Relaxed point defects in Cd2SnSiP4 (I-4)

Each is one defect in a periodic cell, named by the atoms that it adds and removes. Nearby atoms may have rearranged, and its site needn't be the most stable one. Unless it was free, the lattice is the bulk crystal's, which may come from another functional.

One P vacancy (Cd12P23Si6Sn6, charge +3), relaxed in r2SCAN+rVV10:
47
Lattice="2.8955 -8.6865 -5.5034 2.8955 8.6865 -5.5034 8.6865 -2.8955 5.5034" pbc="T T T"
Cd 5.754 -2.998 -8.334
P 7.439 -1.427 -7.056
P 4.212 1.273 -7.011
P 4.218 -4.485 -6.948
Sn 5.61 -0.387 -5.822
Sn 5.724 -5.796 -5.452
Cd 8.686 -2.943 -5.433
P 12.89 -4.268 -4.052
P 10.365 -1.627 -4.099
P 4.544 4.168 -4.132
P 4.446 -7.383 -4.017
P 7.078 -4.258 -4.01
P 4.502 -1.514 -3.961
Si 5.774 -8.681 -2.791
Si 11.584 -2.964 -2.78
Si 5.811 -2.911 -2.761
Cd 2.837 0.078 -2.754
Cd 2.902 -5.788 -2.749
Cd 8.67 -5.816 -2.701
Cd 8.962 -0.232 -2.564
Si 5.532 3.237 -2.433
P 10.288 -9.971 -1.456
P 4.449 -4.176 -1.474
P 10.232 -4.184 -1.463
P 1.34 -1.592 -1.485
P 7.1 -1.562 -1.491
P 10.237 1.639 -1.5
P 7.206 4.218 -1.497
P 7.093 -7.467 -1.437
P 4.451 1.627 -1.443
Cd 6.058 -5.608 -0.198
Sn 8.742 -8.681 -0.004
Cd 11.556 -5.769 0.017
Sn 8.676 -2.867 0.012
Sn 2.927 -2.829 -0.012
Cd 5.814 0.03 0.015
Cd 11.528 -0.032 -0.03
Sn 8.664 2.847 0.04
Cd 11.572 5.76 -0.012
P 9.988 -7.114 1.496
P 7.384 -4.416 1.53
P 4.197 -1.283 1.459
P 9.958 -1.288 1.472
P 7.365 1.327 1.515
Si 8.704 -5.777 2.74
Cd 5.81 -2.78 2.736
Si 8.683 0.018 2.772

One P vacancy (Cd12P23Si6Sn6, charge -3), relaxed in r2SCAN+rVV10:
47
Lattice="2.8955 -8.6865 -5.5034 2.8955 8.6865 -5.5034 8.6865 -2.8955 5.5034" pbc="T T T"
Cd 5.859 -2.919 -8.262
Si 8.678 -0.079 -8.248
Cd 5.732 2.878 -8.131
P 4.199 -4.488 -6.975
P 7.273 -1.225 -6.974
P 4.201 1.198 -6.922
Cd 2.93 2.921 -5.555
Sn 5.737 -5.82 -5.469
Cd 2.915 -2.833 -5.486
Cd 8.616 -2.828 -5.546
Sn 11.574 -0.032 -5.518
Sn 5.799 5.711 -5.498
Cd 2.914 8.667 -5.481
Sn 6.028 0.385 -5.181
Cd 8.6 2.415 -5.139
P 4.465 -7.373 -3.954
P 7.051 -4.225 -4.028
P 12.872 -4.234 -4.01
P 4.584 -1.574 -4.029
P 10.252 -1.558 -4.032
P 4.566 4.145 -4.001
Cd 8.6 0.391 -3.159
Cd 8.679 -5.79 -2.782
Si 11.569 -2.861 -2.779
Si 5.941 2.662 -2.832
Cd 8.658 5.722 -2.754
Si 5.757 -2.943 -2.705
Cd 2.966 -0.025 -2.748
P 7.16 -1.5 -1.644
P 10.268 -10.007 -1.498
P 7.136 -7.422 -1.525
P 10.231 -4.165 -1.494
P 1.353 -1.622 -1.48
P 10.238 1.637 -1.492
P 4.426 1.654 -1.457
P 7.036 4.196 -1.451
P 4.559 -4.332 -1.309
Sn 8.655 -2.812 -0.069
Cd 5.783 -0.003 -0.074
Sn 8.675 2.957 -0.03
P 7.378 -4.481 1.378
P 4.201 -1.348 1.429
P 7.407 1.322 1.435
P 9.983 -7.116 1.472
P 10.004 -1.322 1.466
Si 8.675 -5.762 2.723
Si 8.693 -0.004 2.73

One P vacancy (Cd12P23Si6Sn6, charge +1), loosely relaxed in r2SCAN+rVV10:
47
Lattice="2.8955 -8.6865 -5.5034 2.8955 8.6865 -5.5034 8.6865 -2.8955 5.5034" pbc="T T T"
Si 8.651 -0.062 -8.256
Cd 5.726 2.857 -8.257
Cd 5.753 -2.876 -8.206
P 4.216 -4.519 -6.967
P 7.315 -1.281 -6.956
P 4.31 1.23 -6.889
Sn 5.753 -5.807 -5.476
Cd 2.961 -2.837 -5.483
Cd 8.635 -2.843 -5.477
Sn 6.137 0.28 -5.254
P 4.635 -1.503 -4.103
P 4.449 4.202 -4.097
P 4.481 -7.388 -4.015
P 7.084 -4.255 -4.022
P 12.882 -4.241 -4.041
P 10.376 -1.64 -4.05
Si 5.767 -2.899 -2.786
Cd 2.918 -0.068 -2.847
Cd 8.686 -5.809 -2.733
Si 11.646 -2.926 -2.678
Cd 8.819 -0.17 -2.697
Si 5.562 3.119 -2.56
P 10.263 -10.001 -1.48
P 7.126 -7.479 -1.486
P 4.423 -4.207 -1.497
P 10.243 -4.202 -1.46
P 1.311 -1.612 -1.516
P 7.083 -1.589 -1.497
P 4.431 1.577 -1.49
P 10.192 1.616 -1.537
P 7.112 4.207 -1.481
Cd 5.9 -5.766 -0.16
Cd 11.526 -0.063 -0.092
Sn 8.728 -8.7 0.003
Sn 2.879 -2.88 -0.03
Sn 8.662 -2.894 -0.011
Cd 0.009 -0.022 -0.01
Cd 5.785 0.011 0.007
Sn 8.662 2.879 0.022
P 9.997 -7.094 1.446
P 4.169 -1.329 1.442
P 7.335 -4.474 1.47
P 9.97 -1.345 1.469
P 7.384 1.308 1.484
Si 8.673 -5.805 2.707
Cd 5.772 -2.85 2.728
Si 8.688 -0.022 2.75

One P vacancy (Cd12P23Si6Sn6, charge -1), loosely relaxed in r2SCAN+rVV10:
47
Lattice="2.8955 -8.6865 -5.5034 2.8955 8.6865 -5.5034 8.6865 -2.8955 5.5034" pbc="T T T"
Cd 5.792 -0.017 -10.988
Cd 5.816 -3.001 -8.318
Si 8.668 -0.098 -8.284
Cd 5.716 2.839 -8.228
P 7.306 -1.351 -7.069
P 4.202 -4.505 -6.971
P 4.22 1.227 -6.9
Sn 5.792 -5.83 -5.533
Cd 2.958 -2.823 -5.479
Cd 8.593 -2.813 -5.463
Sn 11.593 -0.01 -5.493
Cd 8.583 2.766 -5.475
Sn 5.75 5.754 -5.512
Sn 6.154 0.252 -5.429
P 4.638 -1.484 -4.105
P 4.501 -7.381 -4.011
P 7.054 -4.25 -4.023
P 12.877 -4.224 -3.986
P 10.291 -1.558 -4.013
P 4.597 4.109 -4.029
Si 5.754 -2.904 -2.785
Cd 2.99 -0.004 -2.783
Si 6.073 2.81 -2.774
Cd 8.645 -5.82 -2.736
Si 11.579 -2.889 -2.71
Cd 8.687 0.037 -2.734
Cd 8.646 5.787 -2.71
P 10.253 -9.989 -1.473
P 7.073 -7.464 -1.456
P 4.439 -4.222 -1.467
P 10.216 -4.199 -1.467
P 1.333 -1.59 -1.509
P 7.082 -1.577 -1.52
P 4.518 1.668 -1.53
P 10.213 1.653 -1.469
P 7.065 4.296 -1.366
Sn 8.636 -2.886 -0.016
Cd 5.752 0.039 -0.041
Cd 11.576 -0.008 -0.009
Sn 8.642 2.977 0.019
P 4.202 -1.349 1.419
P 9.988 -7.088 1.459
P 7.313 -4.498 1.456
P 9.956 -1.345 1.485
P 7.383 1.325 1.462
Si 8.67 -5.781 2.728
Si 8.672 -0.002 2.749

One P vacancy (Cd12P23Si6Sn6, charge -2, atomic moments summing to 0.5 μB), relaxed in r2SCAN+rVV10:
47
Lattice="2.8955 -8.6865 -5.5034 2.8955 8.6865 -5.5034 8.6865 -2.8955 5.5034" pbc="T T T"
Cd 5.824 -2.969 -8.308
Si 8.687 -0.073 -8.265
Cd 5.758 2.883 -8.176
P 7.302 -1.317 -7.051
P 4.211 -4.503 -6.974
P 4.211 1.218 -6.942
Sn 5.794 -5.828 -5.516
Cd 2.925 -2.843 -5.488
Cd 8.609 -2.809 -5.48
Sn 11.574 -0.014 -5.506
Sn 5.79 5.738 -5.512
Cd 2.912 8.672 -5.485
Sn 6.055 0.228 -5.371
Cd 8.458 2.457 -5.11
P 4.593 -1.563 -4.054
P 4.5 -7.371 -3.996
P 7.06 -4.24 -4.023
P 12.87 -4.218 -4.006
P 10.254 -1.524 -4.004
P 4.586 4.127 -4.034
Cd 8.554 0.325 -3.037
Si 11.557 -2.868 -2.758
Cd 2.984 -0.005 -2.772
Si 6.038 2.804 -2.793
Cd 8.644 -5.813 -2.732
Si 5.762 -2.94 -2.722
Cd 8.683 5.753 -2.747
P 7.143 -1.52 -1.612
P 10.261 -9.991 -1.481
P 10.227 -4.185 -1.485
P 1.355 -1.599 -1.496
P 10.227 1.641 -1.49
P 4.516 1.66 -1.518
P 7.063 -7.415 -1.445
P 7.075 4.277 -1.39
P 4.539 -4.306 -1.33
Sn 8.642 -2.847 -0.06
Cd 5.788 0.006 -0.058
Cd 11.592 -0.002 -0.043
Sn 8.671 2.959 -0.003
P 7.344 -4.506 1.393
P 4.212 -1.344 1.429
P 9.986 -7.106 1.474
P 9.976 -1.335 1.471
P 7.393 1.33 1.46
Si 8.675 -5.76 2.725
Si 8.685 -0.003 2.74

One Cd vacancy (Cd11P24Si6Sn6, charge -1, atomic moments summing to 0.5 μB), relaxed in r2SCAN+rVV10:
47
Lattice="2.8955 -8.6865 -5.5034 2.8955 8.6865 -5.5034 8.6865 -2.8955 5.5034" pbc="T T T"
Cd 5.797 -2.91 -8.262
P 4.311 1.377 -7.183
P 4.236 -4.513 -6.954
P 7.369 -1.3 -6.994
Sn 5.764 0.057 -5.61
Cd 2.964 2.835 -5.594
Cd 8.686 -2.899 -5.522
Cd 2.956 -8.598 -5.367
Sn 5.756 -5.839 -5.432
Cd 2.888 -2.965 -5.417
Sn 11.631 0.019 -5.417
P 4.522 -1.53 -4.069
P 7.069 1.573 -4.062
P 4.498 4.218 -4.067
P 7.099 -4.216 -4.039
P 12.862 -4.228 -4.026
P 10.289 -1.604 -4.029
P 4.453 -7.234 -3.803
Si 5.795 -8.693 -2.783
Si 5.782 -2.897 -2.77
Cd 2.897 -0.006 -2.751
Cd 8.69 0.007 -2.789
Si 5.773 2.888 -2.775
Cd 8.665 -5.794 -2.72
Si 11.593 -2.907 -2.717
Si 11.577 2.908 -2.727
P 4.346 -4.238 -1.686
P 7.12 -1.608 -1.484
P 4.455 1.612 -1.461
P 10.241 1.602 -1.465
P 7.116 4.176 -1.493
P 10.282 -9.978 -1.445
P 7.122 -7.424 -1.437
P 10.27 -4.218 -1.428
P 1.294 -1.554 -1.428
Cd 5.707 -5.744 -0.1
Sn 2.922 -2.925 -0.076
Sn 8.692 -2.892 0
Cd 5.795 -0.003 -0.001
Sn 8.677 2.892 0.004
P 7.387 -4.493 1.434
P 4.195 -1.352 1.455
P 9.998 -1.311 1.453
P 7.39 1.325 1.492
P 10.048 -7.171 1.664
Cd 5.813 -2.891 2.765
Si 8.701 -0.002 2.756

One Si vacancy (Cd12P24Si5Sn6, charge -4), relaxed in r2SCAN+rVV10:
47
Lattice="2.8955 -8.6865 -5.5034 2.8955 8.6865 -5.5034 8.6865 -2.8955 5.5034" pbc="T T T"
Cd 5.779 -0.008 -10.984
Cd 5.889 -3.016 -8.383
Si 8.68 -0.052 -8.258
Cd 5.757 2.909 -8.151
P 4.232 -4.509 -6.971
P 7.393 -1.381 -7.001
P 4.234 1.254 -6.865
Sn 5.801 -5.939 -5.554
Cd 8.814 -3.028 -5.589
Cd 2.917 -2.889 -5.503
Sn 11.567 -0.01 -5.515
Sn 5.643 5.799 -5.471
Sn 5.968 0.002 -5.449
Cd 8.545 2.783 -5.398
Cd 3.004 3.037 -5.411
P 7.038 -4.239 -4.084
P 12.909 -4.247 -3.953
P 4.523 -1.56 -4.04
P 10.312 -1.597 -4.01
P 4.448 -7.364 -3.946
P 6.931 1.601 -3.878
P 4.7 4.155 -3.938
Cd 8.643 0.052 -2.873
Cd 8.676 -5.792 -2.815
Si 5.776 -2.928 -2.76
Si 11.545 2.915 -2.753
Si 11.637 -2.885 -2.719
Cd 3 0.107 -2.671
Cd 8.591 5.731 -2.639
P 1.316 -1.525 -1.564
P 4.53 1.793 -1.601
P 7.052 4.015 -1.612
P 10.253 -9.975 -1.498
P 7.097 -7.384 -1.478
P 10.246 -4.178 -1.483
P 7.092 -1.589 -1.49
P 10.253 1.6 -1.477
P 4.442 -4.15 -1.416
Cd 5.672 0.115 -0.108
Sn 8.671 3.027 -0.076
Sn 8.656 -2.872 -0.008
P 7.362 -4.471 1.445
P 4.192 -1.321 1.438
P 9.975 -1.291 1.448
P 7.419 1.345 1.406
P 9.961 -7.111 1.478
Si 8.68 0.032 2.726

One Si vacancy (Cd12P24Si5Sn6, charge -3, atomic moments summing to 0.5 μB), loosely relaxed in r2SCAN+rVV10:
47
Lattice="2.8955 -8.6865 -5.5034 2.8955 8.6865 -5.5034 8.6865 -2.8955 5.5034" pbc="T T T"
Cd 5.902 -3.034 -8.294
Si 8.676 -0.045 -8.259
Cd 5.767 2.909 -8.183
P 4.223 -4.528 -6.968
P 7.391 -1.348 -6.964
P 4.214 1.274 -6.913
Sn 5.812 -5.935 -5.553
Cd 8.818 -3.033 -5.592
Cd 2.923 -2.877 -5.511
Cd 14.466 -2.905 -5.484
Sn 5.9 0.044 -5.456
Sn 11.576 -0.005 -5.506
Sn 5.715 5.745 -5.473
Cd 8.588 2.811 -5.428
Cd 2.955 2.987 -5.433
P 7.051 -4.239 -4.09
P 4.455 -7.368 -3.963
P 12.924 -4.26 -3.954
P 10.288 -1.581 -4.015
P 4.512 -1.545 -4.037
P 4.708 4.053 -3.95
P 6.889 1.731 -3.898
Cd 8.673 -5.796 -2.813
Si 5.788 -2.913 -2.787
Cd 8.622 0.091 -2.813
Si 11.615 -2.896 -2.735
Cd 2.991 0.088 -2.63
Cd 8.605 5.736 -2.635
P 4.541 1.812 -1.622
P 7.055 4.004 -1.633
P 10.251 -9.973 -1.488
P 7.101 -7.395 -1.473
P 4.474 -4.166 -1.454
P 10.239 -4.182 -1.487
P 1.329 -1.574 -1.51
P 7.086 -1.576 -1.499
P 10.252 1.628 -1.469
Cd 5.651 0.106 -0.112
Sn 8.65 3.026 -0.053
Sn 8.664 -2.864 -0.015
P 7.375 -4.453 1.449
P 7.401 1.332 1.404
P 9.98 -7.106 1.47
P 4.19 -1.33 1.451
P 9.979 -1.32 1.472
Si 8.671 -5.77 2.738
Si 8.671 0.021 2.721

One Sn vacancy (Cd12P24Si6Sn5, charge -4), loosely relaxed in r2SCAN+rVV10:
47
Lattice="2.8955 -8.6865 -5.5034 2.8955 8.6865 -5.5034 8.6865 -2.8955 5.5034" pbc="T T T"
Cd 5.816 -0.013 -10.975
Si 8.674 -0.108 -8.225
Cd 5.906 -2.716 -8.132
Cd 5.694 2.721 -8.091
P 4.23 -4.46 -6.986
P 7.228 -0.973 -6.84
P 4.327 1.022 -6.782
Cd 8.531 -2.744 -5.616
Cd 2.993 2.804 -5.596
Sn 5.792 -5.796 -5.52
Sn 11.555 0.012 -5.487
Sn 5.803 5.743 -5.516
Cd 3.008 -2.798 -5.37
Cd 8.565 2.734 -5.377
P 4.791 -1.459 -4.199
P 6.767 1.428 -4.196
P 4.544 -7.369 -4.013
P 7.073 -4.221 -4.039
P 12.837 -4.173 -3.987
P 10.223 -1.552 -4.046
P 4.466 4.257 -3.994
Cd 3.078 -0.106 -2.895
Cd 8.523 0.116 -2.903
Si 5.675 -2.907 -2.813
Si 5.874 2.882 -2.826
Si 11.589 2.873 -2.75
Cd 8.685 5.772 -2.753
Cd 8.688 -5.77 -2.75
Si 11.584 -2.762 -2.685
P 10.265 -9.967 -1.465
P 7.125 -7.397 -1.497
P 4.471 -4.273 -1.454
P 10.27 -4.188 -1.467
P 7.112 -1.659 -1.526
P 1.362 -1.597 -1.504
P 4.475 1.642 -1.513
P 10.235 1.588 -1.484
P 7.073 4.234 -1.432
Cd 5.823 0.005 -0.083
Sn 8.676 -2.899 -0.015
Sn 8.704 2.953 -0.007
P 4.233 -1.329 1.415
P 10.016 -7.139 1.501
P 7.389 -4.513 1.455
P 9.996 -1.344 1.486
P 7.415 1.329 1.451
Si 8.715 0.004 2.747

One Sn vacancy (Cd12P24Si6Sn5, charge -3, atomic moments summing to 0.5 μB), loosely relaxed in r2SCAN+rVV10:
47
Lattice="2.8955 -8.6865 -5.5034 2.8955 8.6865 -5.5034 8.6865 -2.8955 5.5034" pbc="T T T"
Si 8.672 -0.058 -8.257
Cd 5.849 -2.777 -8.18
Cd 5.729 2.769 -8.133
P 4.217 -4.467 -6.974
P 7.209 -1.032 -6.924
P 4.36 1.05 -6.843
Cd 8.534 -2.734 -5.558
Sn 5.807 -5.778 -5.525
Sn 11.57 0.013 -5.495
Cd 3.001 2.8 -5.544
Sn 5.802 5.752 -5.517
Cd 3.009 -2.803 -5.362
Cd 8.56 2.734 -5.373
P 4.776 -1.438 -4.191
P 6.765 1.43 -4.179
P 4.531 -7.346 -4.038
P 7.074 -4.209 -4.025
P 12.851 -4.194 -4.025
P 10.253 -1.534 -4.016
P 4.484 4.25 -3.995
Cd 3.066 -0.101 -2.877
Cd 8.523 0.117 -2.879
Si 5.685 -2.885 -2.803
Si 5.866 2.882 -2.803
Cd 8.687 -5.773 -2.745
Si 11.598 -2.828 -2.707
Si 11.587 2.868 -2.739
P 10.266 -9.968 -1.475
P 7.116 -7.39 -1.486
P 10.272 -4.199 -1.458
P 1.359 -1.601 -1.501
P 7.111 -1.648 -1.508
P 4.475 1.637 -1.502
P 10.244 1.565 -1.472
P 4.481 -4.252 -1.447
P 7.071 4.255 -1.434
Cd 5.813 0.004 -0.062
Sn 8.672 -2.908 -0.009
Cd 0.029 -0.007 0.011
Sn 8.686 2.932 -0.015
P 4.218 -1.332 1.435
P 10.011 -7.13 1.496
P 7.386 -4.523 1.459
P 9.996 -1.357 1.489
P 7.406 1.326 1.458
Cd 5.801 -2.913 2.744
Si 8.716 0.003 2.742

One interstitial P atom (Cd12P25Si6Sn6, charge +1), loosely relaxed in r2SCAN+rVV10:
49
Lattice="2.8955 -8.6865 -5.5034 2.8955 8.6865 -5.5034 8.6865 -2.8955 5.5034" pbc="T T T"
Cd 5.741 -0.173 -10.844
P 4.636 -3.457 -8.719
Cd 5.759 2.881 -8.261
Cd 6.927 -2.89 -8.107
P 3.826 -4.486 -6.987
P 4.162 1.362 -6.909
P 7.635 -1.013 -6.791
Sn 5.709 -5.711 -5.635
Cd 8.775 -2.931 -5.457
Sn 5.738 0.027 -5.514
Cd 8.664 2.877 -5.531
P 4.769 4.065 -4.249
P 4.477 -7.322 -4.099
P 7.039 -4.19 -4.142
P 4.462 -1.548 -4.057
P 10.319 -1.579 -4.02
P 7.16 1.462 -4.047
P 12.647 -4.339 -3.885
Si 5.875 -8.543 -2.816
Cd 8.687 -5.693 -2.834
Si 5.781 -2.886 -2.828
Cd 2.796 -0.013 -2.772
Si 5.88 2.803 -2.831
Si 11.515 2.885 -2.755
Cd 8.613 5.773 -2.765
Cd 8.705 -0.075 -2.747
Si 11.509 -2.841 -2.62
P 4.503 -4.208 -1.569
P 4.37 1.655 -1.602
P 7.2 -7.284 -1.529
P 1.273 -1.627 -1.458
P 7.043 -1.581 -1.501
P 10.2 1.598 -1.487
P 7.066 4.156 -1.522
P 10.163 -10.123 -1.367
P 10.136 -4.125 -1.436
Sn 2.996 -2.871 -0.128
Cd 5.651 0.038 -0.115
Sn 8.645 -8.665 -0.019
Sn 8.552 -2.863 0.021
Sn 8.554 2.808 -0.038
Cd 11.413 -5.671 0.104
Cd 11.453 0.092 0.109
P 4.18 -1.301 1.448
P 7.226 1.273 1.441
P 9.92 -7.135 1.505
P 7.325 -4.476 1.481
P 9.863 -1.327 1.495
Si 8.439 -0.128 2.742

One interstitial P atom (Cd12P25Si6Sn6, charge -1), loosely relaxed in r2SCAN+rVV10:
49
Lattice="2.8955 -8.6865 -5.5034 2.8955 8.6865 -5.5034 8.6865 -2.8955 5.5034" pbc="T T T"
Cd 5.788 -2.895 -8.329
Si 8.69 0.082 -8.149
P 4.298 1.276 -7.098
P 4.28 -4.554 -7.028
P 7.337 -1.289 -6.996
Cd 3.104 3.043 -5.74
Cd 8.697 -2.895 -5.566
Sn 5.819 -5.792 -5.509
Cd 14.427 -2.941 -5.451
Sn 5.76 -0.005 -5.534
Cd 8.248 3.16 -5.508
Sn 11.129 0.239 -5.274
P 4.544 -7.421 -4.097
P 12.796 -4.255 -4.081
P 4.456 -1.575 -4.092
P 4.559 4.298 -4.098
P 7.062 -4.177 -4.042
P 7.009 1.567 -4.005
P 10.139 -1.6 -3.918
Cd 2.972 -5.822 -2.853
Cd 8.767 5.294 -2.918
Si 5.737 -2.874 -2.774
Si 11.584 -2.901 -2.787
Cd 2.848 -0.009 -2.799
Si 5.709 2.905 -2.762
Cd 8.583 -5.699 -2.642
Cd 8.588 0.037 -2.646
P 9.071 -8.941 -1.988
P 4.227 -3.981 -1.561
P 10.26 1.662 -1.564
P 10.277 -4.167 -1.487
P 1.273 -1.575 -1.518
P 4.437 1.565 -1.473
P 7.035 -1.59 -1.427
P 7.096 4.102 -1.449
P 6.779 -7.085 -1.335
Cd 11.566 -5.868 -0.09
Sn 8.725 -2.838 -0.043
Sn 8.612 2.708 0.048
Sn 2.96 -2.52 0.129
Cd 5.763 0.032 0.075
P 7.511 -4.658 1.165
P 10.233 -1.256 1.188
P 9.99 -7.167 1.443
P 7.325 1.22 1.771
P 4.616 -1.135 2.066
Si 8.943 -0.138 2.593
Si 8.728 -5.785 2.672
P 7.723 -1.71 3.563

One interstitial P atom (Cd12P25Si6Sn6, charge -3), loosely relaxed in r2SCAN+rVV10:
49
Lattice="2.8955 -8.6865 -5.5034 2.8955 8.6865 -5.5034 8.6865 -2.8955 5.5034" pbc="T T T"
Cd 5.7 -3.06 -8.352
Cd 5.733 2.888 -8.245
Si 8.719 0.143 -8.035
P 7.27 -1.33 -7.089
P 4.095 1.268 -7.038
P 4.245 -4.684 -6.944
Cd 8.717 -2.858 -5.631
Sn 5.744 0.027 -5.602
Sn 5.776 -5.894 -5.423
Cd 8.383 3.224 -5.262
Cd 3.025 8.256 -5.191
P 4.38 4.195 -4.279
P 10.389 -1.56 -4.202
P 12.668 -4.451 -4.057
P 7.055 -4.169 -4.138
P 4.53 -1.627 -4.137
P 6.922 1.574 -3.999
P 4.488 -7.428 -3.922
Cd 8.794 0.026 -2.963
Si 11.532 -2.966 -2.864
Si 5.599 3 -2.875
P 9.134 -7.71 -2.81
Si 5.779 -2.937 -2.822
Cd 3.011 -0.241 -2.676
Si 11.523 2.868 -2.73
Cd 8.087 -5.541 -2.367
P 6.996 4.459 -1.939
P 7.236 -1.677 -1.641
P 10.212 -4.244 -1.529
P 4.368 -4.094 -1.527
P 4.433 1.636 -1.497
P 10.023 1.738 -1.504
P 1.362 -1.746 -1.441
P 10.556 -10.313 -1.106
P 6.721 -7.356 -0.903
Sn 8.882 -8.604 -0.25
Cd 5.942 0.012 -0.338
Cd 11.557 -5.867 -0.084
Cd 11.351 0.053 -0.147
Sn 8.087 2.937 -0.088
Sn 8.758 -2.905 -0.001
Sn 3.061 -2.683 0.254
P 7.896 0.611 1.396
P 9.954 -7.108 1.472
P 7.42 -4.407 1.487
P 10.254 -1.58 1.501
P 4.793 -0.575 1.899
Cd 6.002 -2.704 2.77
Si 8.924 -0.525 2.953

One interstitial P atom (Cd12P25Si6Sn6, charge +2, atomic moments summing to 0.5 μB), loosely relaxed in r2SCAN+rVV10:
49
Lattice="2.8955 -8.6865 -5.5034 2.8955 8.6865 -5.5034 8.6865 -2.8955 5.5034" pbc="T T T"
Cd 5.756 -0.131 -10.887
Cd 5.758 2.903 -8.264
Cd 6.97 -2.851 -8.141
P 3.907 -4.461 -7.027
P 4.187 1.345 -6.932
P 7.595 -0.997 -6.762
Sn 5.741 -5.725 -5.606
Sn 5.709 0.037 -5.465
Cd 8.675 2.884 -5.513
Cd 8.752 -2.914 -5.418
P 4.71 4.02 -4.228
P 4.462 -7.308 -4.089
P 7.029 -4.188 -4.108
P 4.437 -1.562 -4.042
P 10.34 -1.581 -4.017
P 7.131 1.506 -4.028
P 12.687 -4.323 -3.906
Si 5.853 -8.534 -2.799
Cd 8.683 -5.71 -2.828
Si 5.754 -2.89 -2.803
Cd 8.693 -0.081 -2.757
Cd 2.791 -0.018 -2.769
Si 5.857 2.801 -2.764
Si 11.533 2.891 -2.777
Cd 8.632 5.786 -2.753
Si 11.513 -2.853 -2.617
P 4.37 1.623 -1.561
P 7.186 -7.286 -1.517
P 4.483 -4.215 -1.529
P 1.267 -1.626 -1.459
P 7.038 -1.582 -1.502
P 10.214 1.585 -1.526
P 7.057 4.184 -1.495
P 10.186 -10.077 -1.379
P 10.138 -4.139 -1.447
Sn 2.96 -2.871 -0.109
Cd 5.648 -0.001 -0.077
Sn 8.567 2.794 -0.074
Sn 8.648 -8.656 -0.018
Sn 8.556 -2.871 0.006
Cd 11.441 0.022 0.039
Cd 11.432 -5.686 0.066
P 7.239 1.276 1.431
P 9.936 -7.128 1.486
P 7.327 -4.465 1.485
P 4.146 -1.317 1.483
P 9.87 -1.338 1.484
P 10.429 2.311 2.161
Si 8.468 -0.111 2.718

One interstitial P atom (Cd12P25Si6Sn6, charge -2, atomic moments summing to 0.5 μB), loosely relaxed in r2SCAN+rVV10:
49
Lattice="2.8955 -8.6865 -5.5034 2.8955 8.6865 -5.5034 8.6865 -2.8955 5.5034" pbc="T T T"
Cd 5.785 -3.051 -8.301
Cd 5.725 2.889 -8.266
Si 8.694 0.148 -8.052
P 7.321 -1.346 -7.057
P 4.222 -4.628 -6.989
P 4.152 1.243 -7.03
Cd 8.732 -2.861 -5.554
Sn 5.782 0.004 -5.581
Sn 5.732 -5.879 -5.459
Cd 8.405 3.234 -5.282
Cd 3.015 8.36 -5.299
P 6.999 -4.16 -4.16
P 10.414 -1.55 -4.172
P 4.471 4.194 -4.189
P 4.496 -1.597 -4.133
P 12.786 -4.391 -3.996
P 6.977 1.562 -3.993
P 4.473 -7.412 -3.942
Cd 8.776 -0.003 -2.933
P 9.053 -7.674 -2.84
Si 11.534 -2.954 -2.834
Si 5.732 -2.935 -2.837
Si 5.652 2.925 -2.81
Si 11.552 2.872 -2.757
Cd 2.933 -0.208 -2.715
Cd 8.01 -5.51 -2.358
P 7.197 -1.692 -1.651
P 7.044 4.29 -1.69
P 10.178 -4.238 -1.548
P 4.351 -4.113 -1.537
P 4.388 1.613 -1.5
P 10.143 1.648 -1.504
P 1.358 -1.749 -1.44
P 10.525 -10.24 -1.227
P 6.705 -7.374 -0.906
Cd 5.756 -0.133 -0.372
Sn 8.869 -8.596 -0.24
Cd 11.551 -5.827 -0.105
Cd 11.51 0.019 -0.104
Sn 8.721 -2.905 -0.008
Sn 8.428 2.893 -0.03
Sn 3.07 -2.69 0.223
P 7.753 0.67 1.263
P 9.977 -7.095 1.446
P 7.402 -4.395 1.515
P 10.203 -1.526 1.456
P 4.765 -0.601 1.917
Cd 5.883 -2.767 2.82
Si 8.882 -0.393 2.843

One interstitial Cd atom (Cd13P24Si6Sn6, charge +2), loosely relaxed in r2SCAN+rVV10:
49
Lattice="2.8955 -8.6865 -5.5034 2.8955 8.6865 -5.5034 8.6865 -2.8955 5.5034" pbc="T T T"
Cd 5.796 -0.006 -10.993
Cd 5.813 -2.894 -8.282
Cd 5.771 2.904 -8.229
P 4.161 -4.414 -7.023
P 7.345 -1.279 -7.024
P 4.217 1.279 -6.982
Sn 5.591 -5.759 -5.531
Cd 2.891 -2.871 -5.454
Cd 8.689 -2.771 -5.53
Sn 5.787 -0.007 -5.533
Sn 11.587 0.002 -5.475
Cd 2.904 2.854 -5.497
Cd 8.685 -5.796 -5.284
P 7.01 -4.206 -4.066
P 7.085 1.546 -4.065
P 4.489 4.23 -4.069
P 4.464 -7.363 -4.008
P 12.892 -4.207 -4.014
P 4.53 -1.565 -4.022
P 10.297 -1.571 -4.022
Si 5.784 2.887 -2.864
Si 5.794 -8.675 -2.768
Si 11.574 -2.901 -2.753
Cd 2.831 -0.095 -2.799
Cd 8.688 0.009 -2.782
Si 5.777 -2.872 -2.705
Cd 8.688 -5.78 -2.473
P 4.471 -4.194 -1.469
P 1.303 -1.613 -1.453
P 7.163 -1.605 -1.494
P 10.319 1.538 -1.53
P 4.387 1.628 -1.532
P 7.174 4.166 -1.537
P 10.265 -9.965 -1.43
P 7.095 -7.421 -1.429
P 10.272 -4.149 -1.414
Cd 5.791 -5.776 0.015
Sn 2.896 -2.9 -0.024
Sn 8.679 -2.876 0.042
Cd 5.775 -0.125 -0.028
Sn 8.881 2.876 -0.046
P 7.463 1.309 1.417
P 9.994 -7.114 1.474
P 7.389 -4.469 1.489
P 4.17 -1.339 1.477
P 9.979 -1.308 1.506
Si 8.706 -5.798 2.736
Cd 5.865 -2.805 2.708
Si 8.681 -0.019 2.793
